Relaxed crystal structures

CsAuCl3 (I4/mmm), relaxed in rev-vdW-DF2:
{"group": "I4/mmm", "cell": {"a": 7.387, "c": 10.873}, "sites": [["Cs", "4d", 0, 0.5, 0.25], ["Au", "2a", 0, 0, 0], ["Au", "2b", 0, 0, 0.5], ["Cl", "8h", 0.2257, 0.2257, 0], ["Cl", "4e", 0, 0, 0.2863]]}

AuBrCl2 (C2/m), relaxed in rev-vdW-DF2:
{"group": "C2/m", "cell": {"a": 7.342, "b": 10.36, "c": 6.068, "beta": 100.17}, "sites": [["Au", "4g", 0, 0.1744, 0], ["Br", "4i", 0.1469, 0, 0.2552], ["Cl", "8j", 0.1303, 0.3295, 0.2484]]}

AuBrCl2 (C2/m), relaxed in rev-vdW-DF2:
{"group": "C2/m", "cell": {"a": 7.315, "b": 10.345, "c": 7.079, "beta": 122.13}, "sites": [["Au", "4g", 0, 0.1748, 0], ["Br", "4i", 0.0438, 0, 0.2636], ["Cl", "8j", 0.0356, 0.3304, 0.2488]]}

AuICl2 (C2/m), relaxed in rev-vdW-DF2:
{"group": "C2/m", "cell": {"a": 7.38, "b": 10.622, "c": 6.724, "beta": 114.75}, "sites": [["Au", "4g", 0, 0.1798, 0], ["I", "4i", 0.2025, 0, 0.2736], ["Cl", "8j", 0.1922, 0.3331, 0.2456]]}

AuBrCl2 (C2221), relaxed in rev-vdW-DF2:
{"group": "C222_1", "cell": {"a": 9.986, "b": 10.993, "c": 4.042}, "sites": [["Au", "4a", 0.1714, 0, 0], ["Br", "4b", 0, 0.1394, 0.25], ["Cl", "8c", 0.3329, 0.1247, 0.216]]}

AuBrCl2 (C2/m), relaxed in rev-vdW-DF2:
{"group": "C2/m", "cell": {"a": 11.104, "b": 10.314, "c": 4.039, "beta": 96.54}, "sites": [["Au", "4g", 0, 0.1762, 0], ["Br", "4i", 0.1426, 0, 0.2187], ["Cl", "8j", 0.1307, 0.3306, 0.2298]]}

AuBrCl2 (C2/c), relaxed in rev-vdW-DF2:
{"group": "C2/c", "cell": {"a": 11.41, "b": 5.953, "c": 8.085, "beta": 126.33}, "sites": [["Au", "4a", 0, 0, 0], ["Br", "4e", 0, 0.2435, 0.25], ["Cl", "8f", 0.1548, 0.7375, 0.2442]]}

AuICl2 (C2/m), relaxed in r2SCAN+D4:
{"group": "C2/m", "cell": {"a": 7.41, "b": 10.623, "c": 6.784, "beta": 114.13}, "sites": [["Au", "4g", 0, 0.1784, 0], ["I", "4i", 0.1989, 0, 0.2665], ["Cl", "8j", 0.1884, 0.3298, 0.2408]]}

AuICl2 (R3m), relaxed in r2SCAN+D4:
{"group": "R3m", "cell": {"a": 16.975, "c": 4.547}, "sites": [["Au", "9b", 0.9193, 0.0807, 0.28], ["I", "9b", 0.0751, 0.9249, -0.006], ["Cl", "18c", 0.2456, 0.0277, 0.524]]}

AuICl2 (P3121), relaxed in r2SCAN+D4:
{"group": "P3_121", "cell": {"a": 7.239, "c": 9.072}, "sites": [["Au", "3a", 0.1578, 0, "1/3"], ["I", "3b", 0.1874, 0, "5/6"], ["Cl", "6c", 0.2916, 0.8203, 0.4628]]}

AuICl2 (C2221), relaxed in rev-vdW-DF2:
{"group": "C222_1", "cell": {"a": 10.215, "b": 11.126, "c": 4.181}, "sites": [["Au", "4a", 0.1755, 0, 0], ["I", "4b", 0, 0.1485, 0.25], ["Cl", "8c", 0.3344, 0.125, 0.2163]]}
